Relaxed structures: Hf5C4O

A uniaxial stress strained Hf5C4O along [11-20]. Positive strain is tensile. Indices refer to the conventional cell of the ordered crystal (R-3m). On the cubic axes of the simpler crystal in which C and O aren't told apart, [11-20] is of the type <110>. The atoms and the rest of the lattice relaxed, so that the only stress is the imposed one.

Hf5C4O (R-3m), -1% uniaxial strain along [11-20], relaxed in r2SCAN:
{"group": "C2/m", "cell": {"a": 5.694, "b": 3.249, "c": 13.474, "beta": 98.06}, "sites": [["C", "4i", 0.1018, 0, 0.3059], ["C", "4i", 0.2003, 0.5, 0.1011], ["Hf", "2a", 0, 0, 0], ["Hf", "4i", 0.1007, 0.5, 0.8025], ["Hf", "4i", 0.2021, 0, 0.6078], ["O", "2d", 0, 0.5, 0.5]]}

Hf5C4O (R-3m), -1% uniaxial strain along [11-20], relaxed in PBEsol:
{"group": "C2/m", "cell": {"a": 5.661, "b": 3.23, "c": 13.363, "beta": 98.04}, "sites": [["C", "4i", 0.1016, 0, 0.3052], ["C", "4i", 0.2002, 0.5, 0.101], ["Hf", "2a", 0, 0, 0], ["Hf", "4i", 0.1006, 0.5, 0.8019], ["Hf", "4i", 0.2019, 0, 0.6068], ["O", "2d", 0, 0.5, 0.5]]}

Hf5C4O (R-3m), -2% uniaxial strain along [11-20], relaxed in r2SCAN:
{"group": "C2/m", "cell": {"a": 5.704, "b": 3.216, "c": 13.507, "beta": 98.0}, "sites": [["C", "4i", 0.1016, 0, 0.3057], ["C", "4i", 0.2002, 0.5, 0.101], ["Hf", "2a", 0, 0, 0], ["Hf", "4i", 0.1005, 0.5, 0.8025], ["Hf", "4i", 0.2017, 0, 0.6078], ["O", "2d", 0, 0.5, 0.5]]}

Hf5C4O (R-3m), -2% uniaxial strain along [11-20], relaxed in PBEsol:
{"group": "C2/m", "cell": {"a": 5.671, "b": 3.197, "c": 13.395, "beta": 97.94}, "sites": [["C", "4i", 0.1013, 0, 0.305], ["C", "4i", 0.2001, 0.5, 0.1009], ["Hf", "2a", 0, 0, 0], ["Hf", "4i", 0.1005, 0.5, 0.8019], ["Hf", "4i", 0.2016, 0, 0.6068], ["O", "2d", 0, 0.5, 0.5]]}

Hf5C4O (R-3m), -3% uniaxial strain along [11-20], relaxed in r2SCAN:
{"group": "C2/m", "cell": {"a": 5.713, "b": 3.183, "c": 13.54, "beta": 97.93}, "sites": [["C", "4i", 0.1014, 0, 0.3054], ["C", "4i", 0.2001, 0.5, 0.1009], ["Hf", "2a", 0, 0, 0], ["Hf", "4i", 0.1004, 0.5, 0.8025], ["Hf", "4i", 0.2013, 0, 0.6079], ["O", "2d", 0, 0.5, 0.5]]}

Hf5C4O (R-3m), -3% uniaxial strain along [11-20], relaxed in PBEsol:
{"group": "C2/m", "cell": {"a": 5.681, "b": 3.165, "c": 13.428, "beta": 97.83}, "sites": [["C", "4i", 0.101, 0, 0.3048], ["C", "4i", 0.2, 0.5, 0.1009], ["Hf", "2a", 0, 0, 0], ["Hf", "4i", 0.1004, 0.5, 0.8019], ["Hf", "4i", 0.2013, 0, 0.6068], ["O", "2d", 0, 0.5, 0.5]]}

Hf5C4O (R-3m), -3% uniaxial strain along [11-20], other dimensions held, relaxed in r2SCAN:
{"group": "C2/m", "cell": {"a": 5.684, "b": 3.183, "c": 13.443, "beta": 98.1}, "sites": [["C", "4i", 0.1018, 0, 0.3056], ["C", "4i", 0.2003, 0.5, 0.101], ["Hf", "2a", 0, 0, 0], ["Hf", "4i", 0.1001, 0.5, 0.8022], ["Hf", "4i", 0.2007, 0, 0.6073], ["O", "2d", 0, 0.5, 0.5]]}

Hf5C4O (R-3m), -3% uniaxial strain along [11-20], other dimensions held, relaxed in PBEsol:
{"group": "C2/m", "cell": {"a": 5.651, "b": 3.165, "c": 13.331, "beta": 98.12}, "sites": [["C", "4i", 0.1017, 0, 0.305], ["C", "4i", 0.2003, 0.5, 0.1009], ["Hf", "2a", 0, 0, 0], ["Hf", "4i", 0.0999, 0.5, 0.8016], ["Hf", "4i", 0.2001, 0, 0.6062], ["O", "2d", 0, 0.5, 0.5]]}
